Relaxed crystal structures

Cr2O3 (Ia-3), relaxed in r2SCAN+U:
{"group": "Ia-3", "cell": {"a": 9.292}, "sites": [["Cr", "8b", 0.25, 0.25, 0.25], ["Cr", "24d", 0.4608, 0, 0.25], ["O", "48e", 0.3902, 0.1577, 0.3848]]}

In5Cr3O12 (I213), relaxed in r2SCAN+U:
{"group": "I2_13", "cell": {"a": 9.826}, "sites": [["In", "8a", 0.2622, 0.2622, 0.2622], ["Cr", "12b", 0.4658, 0, 0.25], ["In", "12b", 0.9663, 0, 0.25], ["O", "24c", 0.4085, 0.1504, 0.3855], ["O", "24c", 0.6226, 0.8466, 0.6146]]}

In3CrO6 (P1), relaxed in r2SCAN+U:
{"group": "P1", "cell": {"a": 8.581, "b": 8.687, "c": 8.583, "alpha": 109.57, "beta": 109.2, "gamma": 109.69}, "sites": [["Cr", "1a", 0.5, 0.5, 0.5], ["Cr", "1a", 0.7534, 0.7853, 0.0412], ["Cr", "1a", 0.5398, 0.7467, 0.2873], ["Cr", "1a", 0.2125, 0.9649, 0.2553], ["In", "1a", 0.5026, -0.0042, 0.013], ["In", "1a", 0.0084, 0.5065, 0.0095], ["In", "1a", -0.0046, -0.004, 0.4971], ["In", "1a", 0.027, 0.7478, 0.7917], ["In", "1a", 0.7788, 0.0253, 0.7487], ["In", "1a", 0.2635, 0.7215, 0.47], ["In", "1a", 0.4642, 0.2558, 0.7174], ["In", "1a", 0.7169, 0.4679, 0.2556], ["In", "1a", 0.2518, 0.214, 0.9754], ["In", "1a", 0.9748, 0.2484, 0.2218], ["In", "1a", 0.7371, 0.2765, 0.5325], ["In", "1a", 0.2939, 0.5402, 0.7578], ["O", "1a", 0.5451, 0.7537, 0.5324], ["O", "1a", 0.5623, 0.5526, 0.7789], ["O", "1a", 0.7569, 0.5412, 0.5415], ["O", "1a", 0.4448, 0.2297, 0.4472], ["O", "1a", 0.4508, 0.4691, 0.2378], ["O", "1a", 0.2455, 0.4568, 0.4678], ["O", "1a", 0.728, 0.9704, 0.9544], ["O", "1a", 0.9612, 0.7381, 1.0202], ["O", "1a", 0.9933, 0.9527, 0.7283], ["O", "1a", 0.2669, 0.0026, 0.0594], ["O", "1a", 0.0414, 0.2709, 0.0077], ["O", "1a", 0.0071, 0.0342, 0.2655], ["O", "1a", 0.763, 0.7218, 0.2579], ["O", "1a", 0.2681, 0.7757, 0.7332], ["O", "1a", 0.7247, 0.2599, 0.775], ["O", "1a", 0.2254, 0.2739, 0.7384], ["O", "1a", 0.7435, 0.2307, 0.2788], ["O", "1a", 0.2989, 0.7576, 0.2366], ["O", "1a", 0.9728, 0.5126, 0.2467], ["O", "1a", 0.2324, 0.9603, 0.4955], ["O", "1a", 0.5074, 0.2303, 0.9671], ["O", "1a", 0.0351, 0.4924, 0.7657], ["O", "1a", 0.7435, 0.0198, 0.4752], ["O", "1a", 0.5127, 0.7651, 0.0543]]}
